Relaxed structures: C2/c Lu2SiO5(11-1) on Imm2 SrSi6N8(010)

1 cell of Lu2SiO5(11-1) on 2 of SrSi6N8(010), with [1-10] along [100]; the film is strained by +3.5% and +0.6% in the plane and −1.2% along its normal. The learned potential PET-MAD placed the film on the substrate, for up to three pairs of terminations. DFT then relaxed up to 6 Å on each side of the interface, with the rest of the substrate held and the rest of the film rigid, and the same atoms of each slab alone.

The interface (32 Lu, 64 N, 80 O, 64 Si and 8 Sr atoms), relaxed in r2SCAN+rVV10:
248
Lattice="0 7.8632 0 -9.6134 0 0 0 0 53.76" pbc="T T F"
N -9.048 0.003 7.246
N -4.241 0.003 7.246
N -6.671 1.517 7.162
N -1.865 1.517 7.162
N -6.673 6.347 7.16
N -1.866 6.347 7.16
Si -7.344 0.001 7.63
Si -2.538 0.001 7.63
Si -5.122 1.415 7.663
Si -0.315 1.415 7.663
Si -5.122 6.452 7.66
Si -0.315 6.452 7.66
Sr -7.191 3.936 8.798
Sr -2.384 3.936 8.798
N -9.334 2.337 8.894
N -4.527 2.337 8.894
N -9.332 5.532 8.892
N -4.525 5.532 8.892
Si -7.304 0 10.039
Si -2.498 0 10.039
Si -4.865 1.608 10.405
Si -0.059 1.608 10.405
Si -4.864 6.256 10.404
Si -0.058 6.256 10.404
N -8.975 0 10.576
N -4.168 0 10.576
N -6.567 1.431 10.717
N -1.76 1.431 10.717
N -6.566 6.43 10.717
N -1.759 6.43 10.717
N -8.963 2.502 11.698
N -4.156 2.502 11.698
N -8.963 5.361 11.698
N -4.156 5.361 11.698
N -6.556 3.931 11.82
N -1.75 3.931 11.82
Si -7.258 2.335 12.039
Si -2.451 2.335 12.039
Si -7.258 5.527 12.039
Si -2.451 5.527 12.039
Si -4.898 3.932 12.345
Si -0.091 3.932 12.345
Sr -4.807 0 13.522
Sr 0 0 13.522
N -6.942 1.637 13.522
N -2.136 1.637 13.522
N -6.942 6.226 13.522
N -2.136 6.226 13.522
Si -4.898 3.932 14.7
Si -0.091 3.932 14.7
Si -7.264 2.332 15.009
Si -2.457 2.332 15.009
Si -7.264 5.532 15.009
Si -2.457 5.532 15.009
N -6.56 3.932 15.224
N -1.753 3.932 15.224
N -8.967 2.5 15.351
N -4.16 2.5 15.351
N -8.967 5.363 15.351
N -4.16 5.363 15.351
N -6.564 1.431 16.327
N -1.757 1.431 16.327
N -6.564 6.432 16.327
N -1.757 6.432 16.327
N -8.963 0 16.455
N -4.156 0 16.455
Si -4.861 1.6 16.669
Si -0.054 1.6 16.669
Si -4.861 6.263 16.669
Si -0.054 6.263 16.669
Si -7.301 0 16.979
Si -2.495 0 16.979
N -9.346 2.294 18.156
N -4.539 2.294 18.156
Sr -7.21 3.932 18.156
Sr -2.404 3.932 18.156
N -9.346 5.569 18.156
N -4.539 5.569 18.156
Si -7.301 0 19.334
Si -2.495 0 19.334
Si -4.868 1.606 19.627
Si -0.045 1.602 19.642
Si -4.868 6.247 19.654
Si -0.043 6.27 19.659
N -8.962 0.008 19.827
N -4.163 7.861 19.847
N -1.761 1.448 19.924
N -1.762 6.423 19.948
N -6.569 1.457 19.963
N -6.539 6.501 20.149
N -4.154 2.494 20.946
N -8.979 2.556 20.918
N -8.97 5.396 21.015
N -4.163 5.354 20.975
N -6.573 3.953 21.126
N -1.753 3.951 21.097
Si -2.433 2.343 21.216
Si -7.303 2.355 21.276
Si -2.449 5.558 21.288
Si -7.288 5.545 21.453
Si -4.907 3.915 21.639
Si -0.09 3.947 21.664
Sr -5.022 7.823 22.429
N -6.999 1.596 22.725
N -2.056 1.663 22.723
N -2.118 6.298 22.739
N -6.999 6.122 23.03
Sr -9.599 7.73 23.311
Si -2.659 2.725 23.802
Si -4.933 3.931 24.03
Si -0.083 3.995 24.077
Si -2.649 5.691 24.205
Si -7.245 2.191 24.26
N -1.818 4.057 24.416
N -4.32 5.467 24.43
Si -7.409 5.37 24.52
N -4.069 2.495 24.642
N -8.92 2.516 24.707
N -6.552 3.783 24.652
N -9.084 5.4 24.795
O -6.581 1.157 25.345
O -2.386 6.829 25.368
Lu -4.878 7.129 25.803
O -9.543 0.364 26.043
O -6.783 6.079 25.982
Si -9.211 1.909 26.31
Lu -2.767 2.082 26.62
Lu -0.896 6.582 26.849
O -0.796 2.812 26.94
O -4.502 0.947 27.009
Lu -5.973 2.507 26.985
O -3.97 3.568 27.353
O -8.124 2.092 27.56
Si -7.211 5.806 27.603
O -4.228 6.215 27.554
O -8.806 5.602 27.789
O -2.063 0.423 27.883
O -6.541 4.422 28.139
Si -3.492 4.9 28.15
O -1.876 5.083 28.176
O -6.728 7.145 28.384
Lu -9.524 3.803 28.812
Lu -4.622 7.85 28.947
O -5.833 1.778 29.123
Si -1.684 0.881 29.4
Lu -7.809 0.884 29.503
O -1.581 2.495 29.582
O -0.27 0.163 29.739
O -4.015 4.736 29.676
Lu -5.88 3.66 30.125
O -2.926 0.308 30.282
O -8.059 2.849 30.326
O -0.301 4.782 30.698
O -5.294 7.168 30.876
Lu -2.428 3.993 30.968
O -7.919 7.543 31.405
O -6.808 5.081 31.496
O -4.324 2.974 31.561
Lu -0.418 6.765 31.574
Si -6.582 6.664 31.721
O -2.438 5.845 32.082
Lu -8.472 3.745 32.244
Lu -3.617 7.619 32.292
O -1.495 0.593 32.545
O -1.537 3.293 32.838
O -6.493 2.808 33.066
Si -4.866 2.899 33.088
O -9.329 5.605 33.252
O -6.167 7.015 33.264
Si -1.012 1.856 33.431
O -8.998 1.95 33.453
O -4.339 1.464 33.682
O -4.379 4.165 33.968
Lu -2.263 4.999 34.226
Lu -7.023 1.011 34.274
O -3.444 6.773 34.431
Si -8.913 5.953 34.795
Lu -5.463 5.852 34.941
O -1.556 1.779 34.957
O -8.684 7.535 35.02
O -7.577 5.073 35.111
Lu -3.453 0.757 35.55
O -0.585 5.453 35.644
O -5.607 7.818 35.814
O -7.448 1.965 36.103
O -2.855 4.337 36.273
Lu -9.602 1.162 36.365
O -5.479 4.713 36.802
O -4.369 2.25 36.893
O -1.885 0.143 36.958
Lu -7.591 3.934 36.971
Si -4.142 3.833 37.118
O -9.612 3.014 37.479
Lu -6.032 0.914 37.642
Lu -1.178 4.788 37.689
O -8.669 5.625 37.942
O -8.711 0.463 38.235
Si -2.426 0.069 38.485
O -4.053 7.84 38.463
O -6.89 2.774 38.649
O -3.728 4.184 38.661
Si -8.186 6.888 38.828
O -6.559 6.982 38.851
O -1.899 6.496 39.079
O -1.94 1.334 39.366
Lu -9.437 2.168 39.623
Lu -4.584 6.043 39.671
O -1.004 3.942 39.828
Si -6.473 3.122 40.193
Lu -3.024 3.021 40.339
O -6.244 4.704 40.417
O -8.73 6.812 40.355
O -5.138 2.242 40.508
Lu -1.014 5.79 40.947
O -7.759 2.622 41.041
O -3.168 4.987 41.212
O -5.045 6.982 41.507
O -0.438 1.517 41.658
Lu -7.147 6.162 41.797
O -3.057 1.863 42.228
O -1.997 7.259 42.297
Si -1.724 0.969 42.487
Lu -5.151 1.075 42.452
O -9.12 5.399 42.509
O -7.186 0.15 42.914
Lu -8.356 1.94 43.069
Lu -3.633 5.882 43.144
O -6.275 2.704 43.493
O -6.323 5.394 43.676
O -1.284 1.333 44.022
O -1.676 4.922 43.976
Si -0.059 5.118 44.009
O -4.552 7.658 44.093
O -9.094 3.622 44.384
Si -5.838 3.983 44.442
O -4.208 4.169 44.398
Lu -6.947 7.144 44.963
Lu -2.356 3.02 45.068
O -9.156 6.264 45.072
O -8.261 1.024 45.287
Si -4.125 0.165 45.693
Lu -0.812 0.21 45.735
O -3.817 1.744 45.716
O -6.6 3.933 45.861
O -2.73 7.226 45.954
Lu -8.413 2.845 46.192
O -5.503 7.575 46.412
O -0.855 2.263 46.534

The strained slab of C2/c Lu2SiO5(11-1) alone (32 Lu, 80 O and 16 Si atoms), relaxed in r2SCAN+rVV10:
128
Lattice="0 7.8632 0 -9.6134 0 0 0 0 34.56" pbc="T T F"
O -2.604 7.532 6.795
O -7.58 2.238 6.902
Lu -4.646 6.946 7.088
O -0.759 2.54 7.337
O -6.453 5.905 7.436
O -9.256 0.177 7.574
Lu -2.665 1.705 7.55
Si -8.962 1.761 7.608
O -4.809 0.898 7.991
O -3.918 3.519 8.201
Lu -1.087 6.78 8.235
Lu -6.129 2.624 8.341
O -8.852 5.614 8.893
Si -7.219 5.815 8.855
O -3.991 6.179 8.895
O -2.169 0.606 9.243
O -8.542 2.125 9.205
Si -3.404 4.678 9.258
O -1.782 4.876 9.279
O -6.711 4.393 9.589
O -6.795 7.097 9.808
Lu -9.439 3.906 10.139
Lu -4.728 7.857 10.199
O -5.893 1.772 10.353
Lu -7.916 0.869 10.833
Si -1.737 0.971 10.78
O -3.95 4.371 10.753
O -0.397 0.084 11.04
O -1.461 2.548 10.963
Lu -5.919 3.616 11.472
O -3.034 0.422 11.594
O -8.017 2.82 11.746
O -0.29 4.818 12.017
O -5.303 7.171 12.2
Lu -2.437 3.996 12.291
O -7.928 7.546 12.729
O -6.817 5.084 12.82
O -4.334 2.977 12.884
Lu -0.427 6.768 12.898
Si -6.591 6.667 13.045
O -2.447 5.848 13.405
Lu -8.481 3.748 13.568
Lu -3.627 7.622 13.616
O -1.505 0.596 13.869
O -1.546 3.296 14.162
O -6.502 2.811 14.39
Si -4.875 2.902 14.411
O -9.338 5.608 14.575
O -6.176 7.018 14.588
Si -1.021 1.859 14.755
O -9.008 1.953 14.777
O -4.348 1.467 15.006
O -4.388 4.168 15.292
Lu -2.272 5.002 15.55
Lu -7.032 1.014 15.598
O -3.453 6.776 15.755
Si -8.922 5.956 16.119
O -1.566 1.782 16.281
Lu -5.472 5.855 16.265
O -8.693 7.538 16.343
O -7.586 5.076 16.434
Lu -3.463 0.76 16.874
O -0.595 5.456 16.968
O -5.616 7.821 17.138
O -7.457 1.968 17.427
O -2.864 4.34 17.597
Lu -9.611 1.165 17.688
O -5.489 4.716 18.126
O -4.378 2.253 18.217
O -1.894 0.146 18.282
Lu -7.601 3.937 18.295
Si -4.152 3.836 18.442
O -0.008 3.017 18.803
Lu -6.042 0.917 18.965
Lu -1.187 4.791 19.013
O -8.679 5.628 19.266
O -8.72 0.466 19.559
Si -2.436 0.071 19.809
O -4.063 7.843 19.787
O -6.899 2.777 19.973
O -3.737 4.187 19.985
Si -8.195 6.891 20.152
O -6.568 6.985 20.174
O -1.909 6.499 20.403
O -1.949 1.337 20.689
Lu -9.446 2.171 20.947
Lu -4.593 6.046 20.995
O -1.014 3.945 21.152
Si -6.483 3.125 21.516
Lu -3.033 3.024 21.662
O -6.253 4.707 21.74
O -8.74 6.815 21.678
O -5.147 2.245 21.832
Lu -1.023 5.793 22.271
O -7.769 2.625 22.365
O -3.177 4.99 22.535
O -5.055 6.986 22.83
O -0.447 1.52 22.982
Lu -7.156 6.165 23.12
O -3.067 1.866 23.551
O -2.006 7.262 23.621
Si -1.733 0.972 23.811
Lu -5.16 1.079 23.776
O -9.129 5.402 23.833
O -7.195 0.153 24.238
Lu -8.366 1.942 24.393
Lu -3.643 5.885 24.468
O -6.284 2.707 24.817
O -6.332 5.397 25
O -1.293 1.336 25.345
O -1.686 4.925 25.3
Si -0.068 5.121 25.333
O -4.561 7.661 25.417
O -9.103 3.625 25.708
O -4.217 4.172 25.722
Si -5.848 3.986 25.765
Lu -6.956 7.147 26.286
Lu -2.365 3.023 26.392
O -9.166 6.267 26.395
O -8.27 1.027 26.61
Si -4.134 0.168 27.017
O -3.826 1.747 27.04
Lu -0.822 0.213 27.058
O -6.609 3.936 27.185
O -2.739 7.229 27.278
Lu -8.422 2.848 27.516
O -5.512 7.578 27.736
O -0.864 2.266 27.858
